Relaxed point defects in SrCe2O4 (I-42d)

Each is one defect in a periodic cell, named by the atoms that it adds and removes. Nearby atoms may have rearranged, and its site needn't be the most stable one. Unless it was free, the lattice is the bulk crystal's, which may come from another functional.

One Sr vacancy (Ce20O40Sr9, net moment 18 μB), relaxed in r2SCAN:
69
Lattice="3.7563 -3.7563 11.0943 3.7563 3.7563 18.4905 0 0 36.981" pbc="T T T"
Sr 0.082 -0.048 7.458
Ce 1.915 0.95 10.2
O 1.36 0.499 12.458
O 3.246 -2.374 13.592
Sr 0.049 -0.046 14.866
O 2.433 0.507 15.376
Ce 2.824 -1.847 15.818
Ce 1.953 1.188 17.653
O 3.28 -1.418 18.063
O 1.379 0.526 19.816
Sr 3.739 -0.075 20.404
O 3.261 -2.479 20.898
O 4.265 2.339 20.927
O 5.089 -0.516 22.68
O 2.391 0.445 22.747
Ce 2.743 -1.919 23.144
Ce 4.645 1.884 23.166
Ce 5.62 -0.977 24.904
Ce 1.781 0.956 25.008
O 3.249 -1.424 25.381
O 4.175 1.298 25.37
O 6.159 -0.526 27.116
O 1.387 0.44 27.205
Sr 3.751 0.001 27.685
O 4.318 2.367 28.239
O 3.276 -2.4 28.251
O 4.996 -0.531 30.015
O 2.331 0.506 30.029
Ce 4.93 1.826 30.425
Ce 2.739 -1.871 30.453
Ce 5.722 -0.89 32.22
Ce 1.918 1.004 32.248
O 3.28 -1.317 32.69
O 4.249 1.352 32.681
Sr 3.747 -3.705 33.232
O 6.193 -0.518 34.54
O 1.389 0.527 34.503
Sr 3.809 -0.017 35.003
O 3.194 -2.356 35.633
O 4.281 2.334 35.623
O 5.185 -0.508 37.464
O 2.52 0.589 37.458
Ce 2.456 -1.727 37.813
Ce 4.774 1.858 37.852
Ce 5.595 -0.995 39.734
Ce 1.854 0.983 39.732
O 3.234 -1.284 40.101
O 4.247 1.391 40.139
Sr 3.687 -3.688 40.557
O 6.072 -0.506 42
O 1.339 0.511 42.031
Sr 3.7 -0.004 42.556
O 3.204 -2.391 43.057
O 4.26 2.424 43.072
O 5.135 -0.528 44.941
O 2.471 0.509 44.937
Ce 4.782 1.787 45.335
Ce 2.899 -1.989 45.402
Ce 5.588 -1.184 47.253
O 3.232 -1.218 47.632
O 4.267 1.427 47.586
O 6.134 -0.491 49.424
Sr 3.765 0.027 50.02
O 4.238 2.422 50.477
O 5.116 -0.488 52.32
Ce 4.677 1.983 52.765
Ce 5.669 -0.931 54.577
O 4.292 1.259 55.009
O 6.13 -0.449 56.806
